Relaxed crystal structures

YPt3Ge (P4mm), relaxed in r2SCAN+rVV10:
{"group": "P4mm", "cell": {"a": 4.017, "c": 5.695}, "sites": [["Y", "1a", 0, 0, 0], ["Pt", "1b", 0.5, 0.5, 0.0855], ["Pt", "2c", 0.5, 0, 0.4227], ["Ge", "1b", 0.5, 0.5, 0.6748]]}

Y5Ag2Bi (I4/mcm), relaxed in r2SCAN+rVV10:
{"group": "I4/mcm", "cell": {"a": 8.126, "c": 13.13}, "sites": [["Y", "4c", 0, 0, 0], ["Y", "16l", 0.154, 0.654, 0.145], ["Ag", "8h", 0.3651, 0.8651, 0], ["Bi", "4a", 0, 0, 0.25]]}

Y2Cu2Zn (Immm), relaxed in r2SCAN+rVV10:
{"group": "Immm", "cell": {"a": 4.218, "b": 5.478, "c": 8.348}, "sites": [["Y", "4i", 0, 0, 0.2967], ["Cu", "4g", 0, 0.2709, 0], ["Zn", "2b", 0, 0.5, 0.5]]}

Y2Ag2Zn (Immm), relaxed in r2SCAN+rVV10:
{"group": "Immm", "cell": {"a": 4.371, "b": 5.845, "c": 8.666}, "sites": [["Y", "4i", 0, 0, 0.2969], ["Ag", "4g", 0, 0.2651, 0], ["Zn", "2b", 0, 0.5, 0.5]]}

Y2Cu2Zn (Immm), relaxed in PBEsol:
{"group": "Immm", "cell": {"a": 4.182, "b": 5.478, "c": 8.27}, "sites": [["Y", "4i", 0, 0, 0.2965], ["Cu", "4g", 0, 0.2716, 0], ["Zn", "2b", 0, 0.5, 0.5]]}

Y4Mg3Zn (P4/mmm), relaxed in r2SCAN+rVV10:
{"group": "P4/mmm", "cell": {"a": 3.694, "c": 15.323}, "sites": [["Y", "2g", 0, 0, 0.1306], ["Y", "2g", 0, 0, 0.3903], ["Mg", "1c", 0.5, 0.5, 0], ["Mg", "2h", 0.5, 0.5, 0.258], ["Zn", "1d", 0.5, 0.5, 0.5]]}

YPdGa2 (Cmcm), relaxed in r2SCAN+rVV10:
{"group": "Cmcm", "cell": {"a": 4.396, "b": 10.069, "c": 6.547}, "sites": [["Y", "4c", 0, 0.0889, 0.25], ["Pd", "4c", 0, 0.7991, 0.25], ["Ga", "8f", 0, 0.3729, 0.0546]]}
